Relaxed structures from a DFT study of Mg on Zn's site at the coherent twin boundary on (111) in ZnTe (F-43m)

They can include metastable forms and reference structures, such as a clean host or a free molecule. Learned potentials proposed many of the starting structures, and made any amorphous part.

A guest at one site (MgTe120Zn119), relaxed in r2SCAN:
240
Lattice="12.9704 -7.4884 0 0 14.9769 0 0 0 35.3345" pbc="T T T"
Te 6.485 -3.745 2.627
Te 10.809 -3.745 2.628
Te 0 0 2.628
Te 4.323 0 2.628
Te 8.647 0 2.623
Te 2.161 3.744 2.628
Te 6.485 3.744 2.627
Te 10.809 3.744 2.628
Te 0 7.489 2.627
Te 4.323 7.488 2.623
Te 8.647 7.488 2.628
Te 2.162 11.233 2.628
Zn 8.647 -4.992 3.509
Zn 2.161 -1.248 3.51
Zn 6.487 -1.248 3.506
Zn 10.807 -1.247 3.506
Zn 0 2.496 3.51
Zn 4.323 2.496 3.509
Zn 8.647 2.494 3.506
Zn 2.163 6.241 3.506
Zn 6.484 6.241 3.506
Zn 10.809 6.24 3.51
Zn 0 9.984 3.509
Zn 4.324 9.983 3.506
Te 8.647 -4.993 6.155
Te 2.163 -1.249 6.156
Te 6.489 -1.247 6.151
Te 10.806 -1.245 6.151
Te 0 2.497 6.156
Te 4.323 2.496 6.155
Te 8.645 2.492 6.151
Te 2.164 6.243 6.151
Te 6.481 6.241 6.151
Te 10.808 6.24 6.156
Te 0 9.985 6.155
Te 4.325 9.981 6.151
Zn 10.808 -6.24 7.044
Zn 4.33 -2.5 7.03
Zn 8.648 -2.497 7.043
Zn 2.162 1.248 7.044
Zn 6.484 1.247 7.043
Zn 10.808 1.25 7.043
Zn 0 4.999 7.03
Zn 4.322 4.992 7.043
Zn 8.641 4.989 7.03
Zn 2.162 8.738 7.043
Zn 6.486 8.735 7.043
Zn 0 12.48 7.044
Te 10.809 -6.241 9.7
Te 4.339 -2.506 9.683
Te 8.651 -2.498 9.7
Te 2.161 1.247 9.701
Te 6.482 1.245 9.7
Te 10.807 1.252 9.7
Te 0 5.01 9.683
Te 4.319 4.991 9.7
Te 8.631 4.983 9.683
Te 2.163 8.741 9.7
Te 6.488 8.733 9.7
Te 0 12.482 9.7
Zn 8.648 -4.993 10.59
Zn 2.181 -1.26 10.562
Zn 6.489 -1.25 10.587
Zn 10.808 -1.244 10.587
Zn 0 2.518 10.561
Zn 4.322 2.495 10.59
Zn 8.643 2.493 10.587
Zn 2.162 6.245 10.587
Zn 6.481 6.238 10.587
Zn 10.789 6.229 10.562
Zn 0 9.986 10.59
Zn 4.327 9.982 10.587
Te 8.65 -4.994 13.237
Te 2.249 -1.299 13.2
Te 6.504 -1.256 13.234
Te 10.805 -1.228 13.234
Te 4.321 2.494 13.237
Te 8.631 2.483 13.234
Te 0 2.597 13.199
Te 6.466 6.233 13.234
Te 10.721 6.19 13.2
Te 2.165 6.26 13.234
Te 0 9.988 13.237
Te 4.339 9.972 13.234
Zn 6.49 -3.747 14.122
Zn 10.794 -3.715 14.12
Mg 0 0 14.123
Zn 4.356 -0.002 14.12
Zn 8.647 0 14.125
Zn 6.48 3.741 14.122
Zn 10.79 3.717 14.12
Zn 2.176 3.773 14.12
Zn 0 7.494 14.122
Zn 4.323 7.488 14.125
Zn 8.614 7.486 14.12
Zn 2.18 11.205 14.12
Te 6.485 -3.744 16.77
Te 10.807 -3.744 16.77
Te 4.324 0.001 16.77
Te 8.647 0 16.772
Te 2.163 3.745 16.77
Te 6.485 3.744 16.77
Te 10.809 3.743 16.77
Te 0 7.488 16.77
Te 4.323 7.488 16.772
Te 8.646 7.489 16.77
Te 2.161 11.231 16.77
Te 0 0 16.88
Zn 10.792 -6.231 17.684
Zn 4.323 -2.496 17.653
Zn 8.646 -2.496 17.655
Zn 6.485 1.248 17.655
Zn 10.808 1.248 17.655
Zn 2.179 1.258 17.684
Zn 0 4.992 17.653
Zn 4.324 4.992 17.655
Zn 8.647 4.992 17.653
Zn 2.161 8.736 17.655
Zn 6.485 8.737 17.655
Zn 0 12.461 17.684
Te 10.798 -6.235 20.325
Te 4.323 -2.496 20.3
Te 8.645 -2.496 20.303
Te 6.487 1.249 20.302
Te 10.809 1.246 20.302
Te 2.172 1.254 20.325
Te 0 4.992 20.3
Te 4.325 4.993 20.303
Te 8.647 4.992 20.3
Te 2.161 8.734 20.302
Te 6.483 8.738 20.302
Te 0 12.469 20.325
Zn 8.637 -4.987 21.197
Zn 10.808 -1.25 21.184
Zn 2.163 -1.249 21.189
Zn 6.484 -1.247 21.184
Zn 0 2.498 21.189
Zn 4.333 2.501 21.197
Zn 8.649 2.496 21.184
Zn 2.162 6.238 21.184
Zn 6.486 6.242 21.184
Zn 10.807 6.239 21.189
Zn 0 9.973 21.197
Zn 4.321 9.985 21.184
Te 8.643 -4.99 23.84
Te 2.163 -1.249 23.835
Te 6.484 -1.248 23.831
Te 10.808 -1.249 23.831
Te 0 2.497 23.835
Te 4.327 2.498 23.84
Te 8.648 2.496 23.831
Te 2.162 6.239 23.831
Te 6.486 6.241 23.831
Te 10.808 6.24 23.835
Te 0 9.98 23.84
Te 4.322 9.985 23.831
Zn 6.481 -3.742 24.723
Zn 10.808 -3.744 24.721
Zn 0 0 24.72
Zn 4.324 0 24.721
Zn 8.647 0 24.718
Zn 2.162 3.745 24.721
Zn 6.489 3.746 24.723
Zn 10.808 3.743 24.721
Zn 0 7.484 24.723
Zn 4.323 7.488 24.718
Zn 8.646 7.489 24.721
Zn 2.162 11.232 24.721
Te 6.484 -3.744 27.378
Te 10.808 -3.744 27.377
Te 0 0 27.376
Te 4.324 0 27.377
Te 8.647 0 27.375
Te 2.162 3.744 27.377
Te 6.487 3.745 27.378
Te 10.809 3.744 27.377
Te 0 7.487 27.378
Te 4.323 7.488 27.375
Te 8.647 7.488 27.377
Te 2.162 11.232 27.377
Zn 8.646 -4.992 28.261
Zn 2.162 -1.248 28.262
Zn 6.485 -1.247 28.263
Zn 10.808 -1.248 28.263
Zn 0 2.496 28.262
Zn 4.324 2.496 28.261
Zn 8.648 2.495 28.263
Zn 2.163 6.24 28.263
Zn 6.485 6.241 28.263
Zn 10.809 6.24 28.262
Zn 0 9.984 28.261
Zn 4.323 9.984 28.263
Te 8.647 -4.993 30.906
Te 2.162 -1.248 30.907
Te 6.485 -1.248 30.907
Te 10.808 -1.248 30.907
Te 0 2.496 30.907
Te 4.323 2.496 30.906
Te 8.647 2.496 30.907
Te 2.162 6.24 30.907
Te 6.485 6.24 30.907
Te 10.809 6.24 30.907
Te 0 9.985 30.906
Te 4.323 9.984 30.907
Zn 10.809 -6.241 31.788
Zn 4.323 -2.496 31.788
Zn 8.647 -2.497 31.787
Zn 2.162 1.248 31.788
Zn 6.485 1.248 31.787
Zn 10.809 1.248 31.787
Zn 0 4.992 31.788
Zn 4.323 4.992 31.787
Zn 8.647 4.992 31.788
Zn 2.161 8.737 31.787
Zn 6.486 8.737 31.787
Zn 0 12.481 31.788
Te 10.809 -6.241 34.434
Te 4.323 -2.496 34.434
Te 8.647 -2.497 34.433
Te 2.161 1.248 34.434
Te 6.484 1.248 34.433
Te 10.809 1.248 34.433
Te 0 4.992 34.434
Te 4.323 4.991 34.433
Te 8.647 4.992 34.434
Te 2.161 8.737 34.433
Te 6.486 8.736 34.433
Te 0 12.481 34.434
Zn 6.485 -3.744 35.315
Zn 10.809 -3.745 35.316
Zn 0 0 35.316
Zn 4.323 0 35.316
Zn 8.647 0 35.312
Zn 2.161 3.744 35.316
Zn 6.485 3.744 35.315
Zn 10.809 3.744 35.316
Zn 0 7.489 35.315
Zn 4.323 7.488 35.312
Zn 8.647 7.488 35.316
Zn 2.162 11.233 35.316

A guest at one site (MgTe120Zn119), relaxed in r2SCAN:
240
Lattice="12.9704 -7.4884 0 0 14.9769 0 0 0 35.3345" pbc="T T T"
Te 6.485 -3.744 2.632
Te 10.809 -3.743 2.632
Te 4.325 -0.001 2.632
Te 8.647 0 2.634
Te 2.162 3.746 2.633
Te 6.486 3.744 2.632
Te 10.808 3.744 2.633
Te 0 7.488 2.632
Te 4.324 7.488 2.634
Te 8.646 7.488 2.632
Te 2.163 11.232 2.632
Te 0 0 2.743
Zn 8.647 -4.992 3.515
Zn 2.179 -1.258 3.546
Zn 6.486 -1.248 3.517
Zn 10.809 -1.248 3.517
Zn 0 2.516 3.546
Zn 4.324 2.496 3.515
Zn 8.647 2.496 3.517
Zn 2.162 6.241 3.517
Zn 6.485 6.24 3.517
Zn 10.792 6.231 3.546
Zn 0 9.984 3.515
Zn 4.324 9.985 3.517
Te 8.647 -4.992 6.163
Te 2.172 -1.254 6.186
Te 6.487 -1.25 6.164
Te 10.809 -1.246 6.164
Te 0 2.508 6.186
Te 4.323 2.496 6.163
Te 8.645 2.496 6.164
Te 2.161 6.242 6.164
Te 6.484 6.239 6.164
Te 10.799 6.235 6.186
Te 0 9.985 6.163
Te 4.326 9.984 6.164
Zn 10.807 -6.239 7.056
Zn 4.333 -2.501 7.064
Zn 8.649 -2.496 7.052
Zn 2.164 1.249 7.056
Zn 6.485 1.246 7.051
Zn 10.808 1.25 7.051
Zn 0 5.003 7.064
Zn 4.322 4.992 7.052
Zn 8.638 4.987 7.064
Zn 2.163 8.738 7.051
Zn 6.486 8.735 7.051
Zn 0 12.479 7.056
Te 10.808 -6.24 9.713
Te 4.327 -2.498 9.717
Te 8.648 -2.496 9.709
Te 2.162 1.248 9.713
Te 6.485 1.247 9.709
Te 10.808 1.249 9.709
Te 0 4.996 9.717
Te 4.322 4.992 9.709
Te 8.644 4.99 9.717
Te 2.162 8.737 9.709
Te 6.486 8.736 9.709
Te 0 12.48 9.713
Zn 8.646 -4.992 10.596
Zn 2.163 -1.249 10.597
Zn 6.488 -1.248 10.598
Zn 10.807 -1.246 10.598
Zn 0 2.497 10.597
Zn 4.324 2.496 10.596
Zn 8.646 2.493 10.598
Zn 2.163 6.243 10.598
Zn 6.482 6.241 10.598
Zn 10.808 6.24 10.597
Zn 0 9.984 10.596
Zn 4.325 9.982 10.598
Te 8.647 -4.992 13.241
Te 2.162 -1.248 13.241
Te 6.486 -1.248 13.242
Te 10.808 -1.248 13.242
Te 0 2.496 13.241
Te 4.324 2.496 13.241
Te 8.647 2.495 13.242
Te 2.163 6.241 13.242
Te 6.484 6.241 13.242
Te 10.809 6.24 13.241
Te 0 9.984 13.241
Te 4.324 9.984 13.242
Zn 6.485 -3.744 14.122
Zn 10.809 -3.744 14.122
Zn 0 0 14.122
Zn 4.324 0 14.122
Zn 8.647 0 14.125
Zn 2.162 3.744 14.122
Zn 6.486 3.744 14.122
Zn 10.809 3.744 14.122
Zn 0 7.488 14.122
Zn 4.324 7.488 14.125
Zn 8.647 7.489 14.122
Zn 2.162 11.232 14.122
Te 6.485 -3.744 16.768
Te 10.809 -3.744 16.768
Te 0 0 16.769
Te 4.324 0 16.768
Te 8.647 0 16.77
Te 2.162 3.744 16.768
Te 6.486 3.744 16.768
Te 10.809 3.744 16.768
Te 0 7.488 16.769
Te 4.324 7.488 16.77
Te 8.647 7.489 16.768
Te 2.162 11.233 16.768
Zn 4.323 -2.496 17.65
Zn 8.647 -2.497 17.65
Zn 2.162 1.248 17.65
Zn 6.485 1.248 17.65
Zn 10.809 1.248 17.65
Zn 4.324 4.992 17.65
Zn 2.161 8.737 17.65
Zn 6.486 8.737 17.65
Zn 0 12.481 17.65
Zn 10.809 -6.24 17.65
Zn 0 4.992 17.65
Zn 8.647 4.992 17.65
Te 10.809 -6.24 20.296
Te 4.324 -2.496 20.296
Te 8.647 -2.497 20.296
Te 2.162 1.248 20.296
Te 6.485 1.248 20.296
Te 10.809 1.248 20.296
Te 0 4.992 20.296
Te 4.324 4.992 20.296
Te 8.647 4.992 20.296
Te 2.161 8.736 20.296
Te 6.486 8.737 20.296
Te 0 12.481 20.296
Zn 8.647 -4.992 21.178
Zn 2.162 -1.248 21.178
Zn 6.485 -1.248 21.177
Zn 10.808 -1.248 21.177
Zn 0 2.496 21.178
Zn 4.324 2.496 21.178
Zn 8.647 2.496 21.177
Zn 2.162 6.24 21.177
Zn 6.485 6.241 21.177
Zn 10.809 6.24 21.178
Zn 0 9.985 21.178
Zn 4.323 9.984 21.177
Te 8.646 -4.992 23.824
Te 2.162 -1.248 23.824
Te 6.486 -1.247 23.822
Te 10.808 -1.249 23.822
Te 0 2.496 23.824
Te 4.324 2.497 23.824
Te 8.648 2.495 23.822
Te 2.163 6.24 23.822
Te 6.485 6.242 23.822
Te 10.809 6.241 23.824
Te 0 9.984 23.824
Te 4.323 9.984 23.822
Zn 6.483 -3.743 24.707
Zn 10.809 -3.744 24.71
Zn 0 0 24.712
Zn 4.324 0 24.71
Zn 8.647 0 24.712
Zn 2.162 3.744 24.71
Zn 6.488 3.746 24.707
Zn 10.809 3.744 24.71
Zn 0 7.485 24.707
Zn 4.324 7.488 24.712
Zn 8.647 7.488 24.71
Zn 2.162 11.233 24.71
Te 6.479 -3.74 27.362
Te 10.808 -3.745 27.366
Te 0 0 27.368
Te 4.323 0.001 27.366
Te 8.647 0 27.369
Te 2.163 3.743 27.366
Te 6.492 3.748 27.362
Te 10.81 3.744 27.366
Te 0 7.481 27.362
Te 4.324 7.488 27.369
Te 8.648 7.489 27.366
Te 2.161 11.233 27.366
Zn 8.64 -4.988 28.241
Zn 4.331 2.501 28.241
Zn 0 9.976 28.241
Zn 10.808 -1.25 28.254
Zn 2.162 -1.248 28.254
Zn 6.484 -1.246 28.254
Zn 0 2.497 28.254
Zn 8.65 2.497 28.254
Zn 2.163 6.238 28.254
Zn 6.487 6.242 28.254
Zn 10.809 6.24 28.254
Zn 4.321 9.985 28.254
Te 8.632 -4.983 30.882
Te 10.808 -1.252 30.9
Te 2.161 -1.248 30.899
Te 6.482 -1.245 30.9
Te 0 2.495 30.899
Te 4.339 2.505 30.882
Te 8.651 2.498 30.9
Te 2.163 6.236 30.9
Te 6.489 6.243 30.9
Te 10.809 6.241 30.899
Te 0 9.967 30.882
Te 4.319 9.986 30.9
Zn 10.79 -6.229 31.756
Zn 4.322 -2.495 31.785
Zn 8.643 -2.494 31.782
Zn 10.809 1.244 31.782
Zn 2.181 1.259 31.756
Zn 6.49 1.25 31.782
Zn 0 4.991 31.785
Zn 4.328 4.995 31.782
Zn 8.649 4.993 31.785
Zn 2.162 8.732 31.782
Zn 6.481 8.739 31.782
Zn 0 12.459 31.756
Te 10.721 -6.19 34.396
Te 4.321 -2.495 34.434
Te 8.631 -2.483 34.43
Te 10.806 1.228 34.43
Te 2.249 1.299 34.396
Te 6.504 1.255 34.431
Te 0 4.989 34.434
Te 4.339 5.005 34.43
Te 8.65 4.994 34.434
Te 2.165 8.717 34.431
Te 6.466 8.744 34.43
Te 0 12.38 34.396
Zn 6.48 -3.741 35.319
Zn 10.79 -3.717 35.317
Mg 0 0 35.32
Zn 4.356 0.003 35.317
Zn 8.647 0 35.322
Zn 6.49 3.747 35.319
Zn 10.795 3.715 35.318
Zn 2.18 3.771 35.318
Zn 0 7.483 35.319
Zn 4.324 7.488 35.322
Zn 8.615 7.491 35.317
Zn 2.176 11.204 35.317
